Relaxed surfaces of Ca2Ni2Zn (Immm)

Miller indices refer to the conventional cell with roughly a = 4.2 Å, b = 5.3 Å, c = 8.7 Å. A slab's termination, or an adsorbate's site, needn't be the most stable one. Unless it was free, the lattice is the bulk crystal's, which may come from another functional.

A (001) slab (4 Ca, 4 Ni and 2 Zn atoms), relaxed in RPBE:
10
Lattice="4.2112 0 0 0 5.3992 0 0 0 23.0238" pbc="T T F"
Ca 0 0 7.621
Ni 2.106 1.295 9.269
Zn 0 2.7 9.281
Ni 2.106 4.104 9.269
Ca 0 0 11.052
Ca 2.106 2.7 11.972
Zn 2.106 0 13.743
Ni 0 1.405 13.754
Ni 0 3.995 13.754
Ca 2.106 2.7 15.403

A (001) slab with H added as an adsorbate (8 Ca, 1 H, 8 Ni and 4 Zn atoms), relaxed in RPBE with the first 12 atoms held:
21
Lattice="4.2112 5.3992 0 -4.2112 5.3992 0 0 0 23.0238" pbc="T T F"
Ca 0 0 6.371
Ca 0 5.399 6.371
Zn 0 2.7 8.031
Ni -2.106 4.104 8.019
Ni 2.106 4.104 8.019
Ni -2.106 6.694 8.019
Ni 2.106 6.694 8.019
Zn 0 8.099 8.031
Ca 0 0 9.802
Ca 0 5.399 9.802
Ca -2.106 2.7 10.722
Ca 2.106 2.7 10.722
Ni 0 1.493 12.477
Zn -2.185 5.399 12.466
Zn 2.179 5.399 12.471
Ni 0 9.305 12.476
Ni -0.004 4.063 12.624
Ni -0.005 6.736 12.624
H -0.068 5.399 13.59
Ca 2.102 2.701 14.157
Ca 2.102 8.099 14.158

A (001) slab with H added as an adsorbate (8 Ca, 1 H, 8 Ni and 4 Zn atoms), relaxed in RPBE with the first 12 atoms held:
21
Lattice="4.2112 5.3992 0 -4.2112 5.3992 0 0 0 23.0238" pbc="T T F"
Ca 0 0 6.371
Ca 0 5.399 6.371
Zn 0 2.7 8.031
Ni -2.106 4.104 8.019
Ni 2.106 4.104 8.019
Ni -2.106 6.694 8.019
Ni 2.106 6.694 8.019
Zn 0 8.099 8.031
Ca 0 0 9.802
Ca 0 5.399 9.802
Ca -2.106 2.7 10.722
Ca 2.106 2.7 10.722
Ni 0 1.311 12.451
Zn -2.095 5.386 12.474
Zn 2.095 5.386 12.474
Ni 0 6.8 12.472
Ni 0 9.412 12.498
Ni 0 4.034 12.773
Ca -2.112 8.077 14.148
Ca 2.112 8.077 14.148
H 0 3.711 14.364

A (001) slab with H added as an adsorbate (8 Ca, 1 H, 8 Ni and 4 Zn atoms), relaxed in RPBE with the first 12 atoms held:
21
Lattice="4.2112 5.3992 0 -4.2112 5.3992 0 0 0 23.0238" pbc="T T F"
Ca 0 0 6.371
Ca 0 5.399 6.371
Zn 0 2.7 8.031
Ni -2.106 4.104 8.019
Ni 2.106 4.104 8.019
Ni -2.106 6.694 8.019
Ni 2.106 6.694 8.019
Zn 0 8.099 8.031
Ca 0 0 9.802
Ca 0 5.399 9.802
Ca -2.106 2.7 10.722
Ca 2.106 2.7 10.722
Ni 0 1.378 12.378
Ni 0 4.021 12.378
Zn -2.106 5.399 12.484
Zn 2.106 5.399 12.484
Ni 0 6.82 12.542
Ni 0 9.378 12.542
Ca -1.824 2.7 14.278
Ca 1.824 2.7 14.278
H 0 2.7 15.599

A (001) slab with H added as an adsorbate (8 Ca, 1 H, 8 Ni and 4 Zn atoms), relaxed in RPBE with the first 12 atoms held:
21
Lattice="4.2112 5.3992 0 -4.2112 5.3992 0 0 0 23.0238" pbc="T T F"
Ca 0 0 6.371
Ca 0 5.399 6.371
Zn 0 2.7 8.031
Ni -2.106 4.104 8.019
Ni 2.106 4.104 8.019
Ni -2.106 6.694 8.019
Ni 2.106 6.694 8.019
Zn 0 8.099 8.031
Ca 0 0 9.802
Ca 0 5.399 9.802
Ca -2.106 2.7 10.722
Ca 2.106 2.7 10.722
Zn -2.106 5.399 12.482
Zn 2.106 5.399 12.482
Ni 0 6.748 12.469
Ni 0 9.45 12.469
Ni 0 1.271 12.61
Ni 0 4.129 12.61
H 0 2.7 13.415
Ca -1.976 8.099 14.145
Ca 1.976 8.099 14.145

A (001) slab with OH added as an adsorbate (8 Ca, 1 H, 8 Ni, 1 O and 4 Zn atoms), relaxed in RPBE with the first 12 atoms held:
22
Lattice="4.2112 5.3992 0 -4.2112 5.3992 0 0 0 23.0238" pbc="T T F"
Ca 0 0 6.371
Ca 0 5.399 6.371
Zn 0 2.7 8.031
Ni -2.106 4.104 8.019
Ni 2.106 4.104 8.019
Ni -2.106 6.694 8.019
Ni 2.106 6.694 8.019
Zn 0 8.099 8.031
Ca 0 0 9.802
Ca 0 5.399 9.802
Ca -2.106 2.7 10.722
Ca 2.106 2.7 10.722
Ni 0 1.378 12.364
Ni 0 4.021 12.366
Zn -2.106 5.398 12.49
Zn 2.106 5.398 12.49
Ni 0 6.817 12.546
Ni 0 9.373 12.545
Ca -1.801 2.697 14.306
Ca 1.801 2.697 14.306
O 0 2.69 15.712
H 0 2.662 16.68

A (001) slab (8 Ca, 8 Ni and 4 Zn atoms), relaxed in r2SCAN:
20
Lattice="4.1182 0 0 0 5.2467 0 0 0 31.5981" pbc="T T F"
Ca 0 0 7.599
Ni 2.059 1.29 9.227
Zn 0 2.623 9.243
Ni 2.059 3.957 9.227
Ca 0 0 10.953
Ca 2.059 2.623 11.874
Zn 2.059 0 13.617
Ni 0 1.354 13.613
Ni 0 3.892 13.613
Ca 2.059 2.623 15.332
Ca 0 0 16.266
Ni 2.059 1.269 17.985
Zn 0 2.623 17.981
Ni 2.059 3.978 17.985
Ca 0 0 19.724
Ca 2.059 2.623 20.645
Zn 2.059 0 22.355
Ni 0 1.334 22.371
Ni 0 3.913 22.371
Ca 2.059 2.623 23.999
